Relaxed surfaces of HfSc4N5 (C2/m)

Miller indices refer to the conventional cell with roughly a = 10.6 Å, b = 3.2 Å, c = 7.8 Å, beta = 119.5°. A slab's termination, or an adsorbate's site, needn't be the most stable one. Unless it was free, the lattice is the bulk crystal's, which may come from another functional.

A (31-2) slab (4 Hf, 20 N and 16 Sc atoms), relaxed in RPBE:
40
Lattice="7.1843 0 0 -0.0094 7.1917 0 0 0 21.8757" pbc="T T F"
N 2.122 0.71 7.532
N 3.585 3.598 7.542
N 0.698 5.073 7.532
N 5.058 6.482 7.535
Sc 4.29 1.44 7.595
N 6.472 2.127 7.566
Sc 1.449 2.893 7.59
Sc 5.726 4.318 7.605
Sc 2.88 5.748 7.602
Hf -0.002 7.175 7.636
N 7.181 0.015 9.747
Sc 2.187 0.723 9.815
N 4.329 1.444 9.781
Hf 6.46 2.171 9.805
N 1.412 2.875 9.777
Sc 3.566 3.598 9.793
N 5.747 4.295 9.805
Sc 0.733 5.034 9.811
N 2.872 5.755 9.785
Sc 4.996 6.457 9.814
Sc 0.027 0.016 12.062
N 2.152 0.718 12.091
Sc 4.29 1.439 12.065
N 6.461 2.178 12.071
Sc 1.458 2.875 12.083
N 3.612 3.598 12.099
Hf 5.748 4.302 12.07
N 0.695 5.03 12.094
Sc 2.836 5.75 12.061
N 5.026 6.458 12.129
Hf 5.016 6.49 14.24
Sc 2.143 0.725 14.274
N 4.326 1.4 14.343
Sc 6.482 2.155 14.271
N 1.439 2.875 14.334
Sc 3.575 3.58 14.286
N 5.736 4.346 14.31
Sc 0.733 5.033 14.281
N 2.902 5.763 14.344
N 7.14 7.183 14.341

A (31-2) slab with H added as an adsorbate (1 H, 4 Hf, 20 N and 16 Sc atoms), relaxed in RPBE with the first 20 atoms held:
41
Lattice="7.1843 0 0 -0.0094 7.1917 0 0 0 21.8757" pbc="T T F"
N 2.122 0.71 6.282
Sc 4.29 1.44 6.345
N 6.472 2.127 6.316
Sc 1.449 2.893 6.34
N 3.585 3.598 6.292
N 0.698 5.073 6.282
N 5.058 6.482 6.285
Sc 5.726 4.318 6.355
Sc 2.88 5.748 6.352
Hf -0.002 7.175 6.386
N 7.181 0.015 8.497
N 4.329 1.444 8.531
N 1.412 2.875 8.527
Sc 3.566 3.598 8.543
N 2.872 5.755 8.535
Sc 2.187 0.723 8.565
Hf 6.46 2.171 8.555
N 5.747 4.295 8.555
Sc 0.733 5.034 8.561
Sc 4.996 6.457 8.564
N 2.157 0.718 10.841
Sc 4.306 1.404 10.838
N 6.459 2.176 10.816
Sc 1.458 2.875 10.832
Hf 5.727 4.348 10.848
N 0.689 5.032 10.846
Sc 2.867 5.765 10.836
N 5.032 6.444 10.809
Sc 7.17 7.191 10.838
N 3.613 3.602 10.852
Sc 2.132 0.723 13.032
Sc 6.483 2.163 13.029
Sc 3.573 3.576 13.05
N 5.74 4.323 13.03
Sc 0.741 5.034 13.045
N 4.326 1.402 13.075
N 1.439 2.876 13.069
N 2.885 5.758 13.068
N 7.153 7.19 13.061
Hf 5.01 6.501 13.291
H 5.053 6.403 15.196

A (31-2) slab with H added as an adsorbate (1 H, 4 Hf, 20 N and 16 Sc atoms), relaxed in RPBE with the first 20 atoms held:
41
Lattice="7.1843 0 0 -0.0094 7.1917 0 0 0 21.8757" pbc="T T F"
N 2.122 0.71 6.282
Sc 4.29 1.44 6.345
N 6.472 2.127 6.316
Sc 1.449 2.893 6.34
N 3.585 3.598 6.292
N 0.698 5.073 6.282
N 5.058 6.482 6.285
Sc 5.726 4.318 6.355
Sc 2.88 5.748 6.352
Hf -0.002 7.175 6.386
N 7.181 0.015 8.497
N 4.329 1.444 8.531
N 1.412 2.875 8.527
Sc 3.566 3.598 8.543
N 2.872 5.755 8.535
Sc 2.187 0.723 8.565
Hf 6.46 2.171 8.555
N 5.747 4.295 8.555
Sc 0.733 5.034 8.561
Sc 4.996 6.457 8.564
Sc 0.023 0.022 10.791
Sc 4.286 1.44 10.794
N 6.469 2.176 10.828
Sc 1.454 2.874 10.793
Hf 5.755 4.303 10.799
Sc 2.838 5.741 10.79
N 2.149 0.728 10.851
N 3.6 3.597 10.857
N 0.699 5.019 10.852
N 5.025 6.458 10.863
Sc 2.178 0.656 12.995
Sc 6.407 2.12 12.992
Sc 3.645 3.616 13.007
Sc 0.695 5.104 13.006
Hf 5.016 6.484 12.965
N 4.325 1.402 13.099
N 5.73 4.347 13.069
N 2.901 5.767 13.096
N 7.14 7.179 13.096
N 1.433 2.877 13.257
H 1.437 2.86 14.295
